Relaxed structures from a DFT study of these cases:
- interstitial N in Mo (Im-3m)
- a neutral Mo vacancy in Mo (Im-3m)
- N trapped at a vacancy in Mo (Im-3m)
- N migration by the interstitial mechanism in Mo (Im-3m)

They can include metastable forms, forms that only their symmetry keeps from distorting, and reference structures, such as a clean host or a free molecule. Many lattices were held, and may come from another functional. Learned potentials proposed many of the starting structures, and made any amorphous part.

A supercell (108 Mo and 1 N atoms), relaxed in r2SCAN:
109
Lattice="0 -9.4642 -9.4642 9.4642 -9.4642 0 -9.4642 -9.4642 0" pbc="T T T"
Mo 0 -22.104 -9.461
Mo 0 -12.599 -9.461
Mo 0 -25.274 -9.427
Mo 0 -9.428 -9.427
Mo -1.605 -23.657 -7.887
Mo 1.605 -23.657 -7.887
Mo -4.706 -20.511 -7.887
Mo -1.567 -20.515 -7.886
Mo 1.566 -20.515 -7.886
Mo 4.706 -20.511 -7.887
Mo -7.524 -17.351 -7.887
Mo -4.61 -17.351 -7.887
Mo -1.547 -17.351 -7.887
Mo 1.546 -17.351 -7.887
Mo 4.61 -17.351 -7.887
Mo 7.523 -17.351 -7.886
Mo -4.706 -14.191 -7.887
Mo -1.567 -14.187 -7.887
Mo 1.566 -14.187 -7.887
Mo 4.706 -14.191 -7.887
Mo -1.605 -11.045 -7.886
Mo 1.605 -11.045 -7.887
N 0 -7.887 -7.887
Mo 0 -22.104 -6.312
Mo -6.258 -18.95 -6.288
Mo 6.258 -18.95 -6.288
Mo -3.131 -18.934 -6.303
Mo 0 -18.937 -6.3
Mo 3.13 -18.934 -6.303
Mo -6.258 -15.752 -6.288
Mo -3.131 -15.768 -6.303
Mo 0 -15.765 -6.3
Mo 3.13 -15.768 -6.303
Mo 6.258 -15.752 -6.288
Mo -6.311 -12.618 -6.306
Mo -3.154 -12.62 -6.306
Mo 0 -12.598 -6.312
Mo 3.153 -12.62 -6.306
Mo 6.311 -12.618 -6.306
Mo 0 -9.428 -6.346
Mo 0 -6.345 -6.346
Mo -1.572 -20.513 -4.724
Mo 1.571 -20.513 -4.724
Mo -4.706 -17.351 -4.723
Mo -1.568 -17.351 -4.721
Mo 1.567 -17.351 -4.721
Mo 4.706 -17.351 -4.723
Mo -7.891 -14.201 -4.738
Mo -4.723 -14.189 -4.724
Mo -1.572 -14.189 -4.724
Mo 1.572 -14.189 -4.724
Mo 4.723 -14.189 -4.724
Mo 7.891 -14.201 -4.738
Mo -4.741 -11.049 -4.724
Mo -1.573 -11.037 -4.738
Mo 1.573 -11.037 -4.738
Mo 4.741 -11.049 -4.724
Mo -1.605 -7.887 -4.726
Mo 1.605 -7.887 -4.726
Mo -3.153 -15.77 -3.154
Mo 3.152 -15.77 -3.155
Mo -6.311 -12.619 -3.154
Mo -3.154 -12.619 -3.154
Mo 0 -12.619 -3.154
Mo 3.153 -12.619 -3.154
Mo 6.31 -12.619 -3.154
Mo -6.312 -9.468 -3.155
Mo -3.153 -9.468 -3.154
Mo 0 -9.462 -3.176
Mo 3.152 -9.467 -3.154
Mo 6.311 -9.467 -3.154
Mo -3.153 -6.306 -3.154
Mo 0 -6.311 -3.176
Mo 3.152 -6.306 -3.154
Mo 0 -3.155 -3.154
Mo 0 -18.926 -3.133
Mo 0 -15.776 -3.133
Mo -1.605 -17.351 -1.582
Mo 1.605 -17.351 -1.583
Mo -4.741 -14.189 -1.585
Mo -1.573 -14.201 -1.571
Mo 1.573 -14.201 -1.571
Mo 4.741 -14.189 -1.585
Mo -7.891 -11.037 -1.571
Mo -4.723 -11.049 -1.585
Mo -1.572 -11.048 -1.585
Mo 1.572 -11.048 -1.585
Mo 4.723 -11.049 -1.585
Mo 7.891 -11.037 -1.571
Mo -4.706 -7.887 -1.586
Mo -1.568 -7.887 -1.588
Mo 1.567 -7.887 -1.588
Mo 4.706 -7.887 -1.586
Mo -1.572 -4.725 -1.585
Mo 1.571 -4.725 -1.585
Mo -3.154 -12.618 -0.002
Mo 3.153 -12.618 -0.002
Mo -6.258 -9.486 -0.021
Mo -3.131 -9.47 -0.006
Mo 0 -9.473 -0.009
Mo 3.13 -9.47 -0.006
Mo 6.258 -9.486 -0.021
Mo -6.258 -6.287 -0.021
Mo -3.131 -6.303 -0.006
Mo 0 -6.301 -0.009
Mo 3.13 -6.304 -0.006
Mo 6.258 -6.287 -0.021
Mo -3.154 -3.155 -0.002
Mo 3.153 -3.155 -0.002

A supercell (107 Mo and 1 N atoms), relaxed in r2SCAN:
108
Lattice="0 -9.4642 -9.4642 9.4642 -9.4642 0 -9.4642 -9.4642 0" pbc="T T T"
Mo 0 -25.24 -9.423
Mo -6.313 -18.928 -9.427
Mo 6.313 -18.928 -9.427
Mo 0 -12.616 -9.423
Mo -1.58 -23.659 -7.885
Mo 1.58 -23.659 -7.885
Mo -4.731 -20.508 -7.886
Mo -1.58 -20.508 -7.898
Mo 1.58 -20.508 -7.898
Mo 4.731 -20.508 -7.886
Mo -7.888 -17.353 -7.87
Mo 7.887 -17.353 -7.87
Mo -4.731 -17.348 -7.887
Mo -1.58 -17.348 -7.898
Mo 1.58 -17.348 -7.898
Mo 4.731 -17.348 -7.886
Mo -4.732 -14.196 -7.882
Mo -1.58 -14.197 -7.885
Mo 1.58 -14.197 -7.885
Mo 4.732 -14.196 -7.882
Mo -1.577 -11.039 -7.87
Mo 1.577 -11.039 -7.87
Mo 0 -18.928 -6.38
Mo 0 -22.085 -6.316
Mo -3.158 -18.928 -6.316
Mo 3.158 -18.928 -6.316
Mo -6.319 -15.783 -6.317
Mo -3.166 -15.763 -6.312
Mo 0 -15.771 -6.317
Mo 3.167 -15.763 -6.312
Mo 6.319 -15.783 -6.317
Mo -6.298 -12.629 -6.312
Mo -3.145 -12.609 -6.317
Mo 0 -12.614 -6.301
Mo 3.145 -12.609 -6.317
Mo 6.298 -12.629 -6.312
Mo -3.152 -9.464 -6.301
Mo 0 -9.464 -6.339
Mo 3.152 -9.464 -6.301
Mo 0 -6.314 -6.301
Mo 1.595 -17.332 -4.75
Mo -1.595 -20.524 -4.749
Mo 1.595 -20.524 -4.75
Mo -4.735 -17.353 -4.729
Mo 4.735 -17.353 -4.729
Mo -1.595 -17.332 -4.75
Mo -7.89 -14.2 -4.73
Mo -4.732 -14.196 -4.724
Mo -1.575 -14.192 -4.73
Mo 1.575 -14.192 -4.73
Mo 4.732 -14.196 -4.724
Mo 7.89 -14.201 -4.73
Mo -4.729 -11.039 -4.729
Mo -1.577 -11.04 -4.72
Mo 1.577 -11.04 -4.72
Mo 4.729 -11.039 -4.729
Mo -1.577 -7.888 -4.72
Mo 1.577 -7.888 -4.72
Mo 0 -18.928 -3.41
Mo 0 -22.073 -3.156
Mo -3.146 -18.928 -3.154
Mo 3.146 -18.928 -3.154
Mo -6.304 -15.767 -3.159
Mo 0 -15.783 -3.156
Mo 6.304 -15.767 -3.159
Mo -3.161 -12.625 -3.159
Mo 0 -12.627 -3.15
Mo 3.161 -12.625 -3.159
Mo 0 -9.464 -3.163
Mo 0 -6.301 -3.15
Mo -3.144 -15.783 -3.147
Mo 3.144 -15.783 -3.147
Mo -6.32 -12.609 -3.146
Mo 6.32 -12.609 -3.147
Mo -3.161 -9.464 -3.148
Mo 3.161 -9.464 -3.148
Mo -4.732 -14.196 -1.564
Mo -1.577 -14.223 -1.577
Mo 1.577 -14.222 -1.577
Mo 4.732 -14.196 -1.564
Mo -4.757 -11.041 -1.577
Mo -1.586 -11.049 -1.578
Mo 1.586 -11.049 -1.578
Mo 4.757 -11.041 -1.577
Mo -4.756 -7.887 -1.577
Mo -1.586 -7.878 -1.578
Mo 1.586 -7.878 -1.578
Mo 4.757 -7.887 -1.577
Mo -1.577 -4.705 -1.577
Mo 1.577 -4.705 -1.577
Mo -1.494 -17.436 -1.51
Mo 1.496 -17.435 -1.51
Mo -7.97 -10.956 -1.51
Mo 7.969 -10.957 -1.51
N 0 -18.927 -1.375
Mo -3.16 -12.623 -0.006
Mo 0 -12.627 -0.004
Mo 3.16 -12.623 -0.006
Mo -3.164 -9.464 -0.003
Mo 0 -9.464 -0.025
Mo 3.164 -9.464 -0.003
Mo -6.319 -6.319 -0.001
Mo -3.16 -6.304 -0.006
Mo 0 -6.301 -0.004
Mo 3.16 -6.304 -0.006
Mo 6.319 -6.319 -0.001
Mo -3.145 -3.145 -0.001
Mo 3.145 -3.145 -0.001
